Relaxed structures from a DFT study of these cases:
- bulk polar (Pca21) ZrO2; stress-free
- bulk rock-salt TiN; stress-free
- a shorted capacitor of polar (Pca21) ZrO2 (001) between Ti-ended TiN(111) electrodes; 4 cation planes thick, rock-salt TiN strained to fit the film, abrupt single-domain model

They can include metastable forms, forms that only their symmetry keeps from distorting, and reference structures, such as a clean host or a free molecule. Many lattices were held, and may come from another functional. Learned potentials proposed many of the starting structures, and made any amorphous part.

A periodic stack of film and electrode (30 N, 48 O, 40 Ti and 24 Zr atoms), relaxed in r2SCAN+rVV10 with its third lattice vector free:
142
Lattice="5.2694 0 0 0 15.1772 0 -1.5307 -7.6464 19.8321" pbc="T T T"
O 1.106 1.407 0.816
O 3.713 6.072 0.795
O 1.159 11.44 0.935
O 4.234 3.59 1.007
O 1.595 3.898 1.029
O 1.095 6.463 1.024
O 4.085 8.671 1.028
O 3.796 11.248 0.951
O 3.773 1.087 1.132
O 4.054 13.77 1.056
O 1.392 14.022 1.125
O 1.483 8.912 1.172
Zr 0.069 2.391 2.346
Zr 2.733 5.077 2.343
Zr 0.036 12.605 2.346
Zr 2.71 -0.113 2.427
Zr 0.079 7.649 2.425
Zr 2.716 10.109 2.352
O 4.451 6.071 3.346
O 1.768 1.402 3.386
O 1.824 6.52 3.413
O 4.401 11.147 3.43
O 1.758 11.552 3.394
O 4.426 1.015 3.499
O 3.639 3.658 3.626
O 1.008 3.83 3.636
O 1.004 -1.231 3.718
O 3.668 8.712 3.674
O 1.03 8.95 3.732
O 3.663 13.723 3.68
Zr -0.281 4.856 4.943
Zr -0.299 -0.189 5.021
Zr 2.344 2.631 4.953
Zr 2.329 7.684 5.008
Zr -0.35 9.985 5.026
Zr 2.284 12.671 5.015
O 0.971 6.278 5.917
O 3.583 1.208 5.962
O 3.647 6.271 6.016
O 0.914 11.302 6.046
O 0.993 1.218 6.05
O 3.54 11.362 6.07
O 3.643 -1.297 6.209
O 1.086 3.748 6.236
O 3.721 3.741 6.221
O 0.996 8.783 6.228
O 1.063 -1.363 6.324
O 3.685 8.842 6.298
Zr 2.382 0.028 7.331
Zr -0.291 2.298 7.316
Zr 2.366 5.223 7.316
Zr -0.252 7.442 7.333
Zr -0.407 -2.606 7.379
Zr 2.223 10.078 7.382
O 0.801 5.87 8.643
O 1.108 -3.269 8.696
O 3.437 1.586 8.654
O 3.742 10.706 8.705
O 0.856 3.062 8.836
O 3.498 4.382 8.826
Ti 4.411 -0.083 9.821
Ti 1.789 7.533 9.814
Ti 1.841 -1.632 9.951
Ti 1.816 1.463 9.957
Ti 4.443 5.989 9.954
Ti 4.478 9.075 9.953
Ti -0.715 -3.15 10.055
Ti 4.361 3.021 10.063
Ti 1.73 4.444 10.058
Ti 1.916 10.59 10.059
N 0.096 -1.568 11.05
N 0.031 1.443 11.049
N 2.765 -3.073 11.104
N 2.707 -0.067 11.059
N 2.676 6.016 11.06
N 0.079 7.516 11.065
N 2.736 9.009 11.059
N 0.131 10.513 11.109
N 2.643 2.962 11.159
N 0.014 4.506 11.161
Ti 3.612 -1.557 12.226
Ti 0.935 -0.066 12.23
Ti 0.982 9.001 12.241
Ti 3.636 -4.628 12.303
Ti 1 -3.106 12.303
Ti 3.547 1.429 12.285
Ti 0.93 2.974 12.316
Ti 3.57 4.494 12.32
Ti 0.934 6.031 12.294
Ti 3.579 7.514 12.252
N 1.85 -4.648 13.498
N -0.789 -3.1 13.489
N 1.838 -1.569 13.481
N -0.815 -0.052 13.484
N 1.805 1.456 13.509
N -0.828 2.971 13.532
N 1.817 4.501 13.537
N -0.81 6.013 13.533
N 1.829 7.509 13.514
N -0.784 9.011 13.502
Ti 0.084 -4.634 14.724
Ti 2.708 -3.099 14.72
Ti 0.061 -1.563 14.696
Ti 2.678 -0.067 14.721
Ti 0.078 1.452 14.735
Ti 2.72 9.025 14.72
Ti 2.694 2.974 14.776
Ti 0.06 4.499 14.79
Ti 2.717 6.023 14.787
Ti 0.083 7.523 14.787
N 3.611 -4.627 15.871
N 0.972 -3.1 15.854
N 3.561 -1.583 15.889
N 0.913 -0.057 15.92
N 3.55 1.449 15.94
N 0.952 -6.133 15.962
N 0.972 2.988 15.959
N 3.614 4.472 16.009
N 0.957 6.016 15.995
N 3.592 7.527 15.955
Ti -0.762 -3.109 16.936
Ti 1.879 -4.603 16.976
Ti 1.782 -1.575 16.989
Ti -0.877 -0.08 17.029
Ti -0.75 2.905 17.04
Ti 1.868 4.507 17.033
Ti -0.875 -6.102 17.065
Ti 1.757 1.454 17.073
Ti -0.781 6.002 17.118
Ti 1.866 7.549 17.125
O 0.057 -4.51 18.203
O 2.73 -3.084 18.163
O 0.016 -1.588 18.327
O 2.588 -0.108 18.273
O 2.709 -6.023 18.381
O -0.051 1.321 18.36
Zr 1.018 -0.058 19.714
Zr 3.699 7.448 19.704
Zr 1.178 -5.24 19.784
Zr -1.431 -2.634 19.826
Zr 3.722 2.462 19.758
Zr 1.036 5.033 19.782
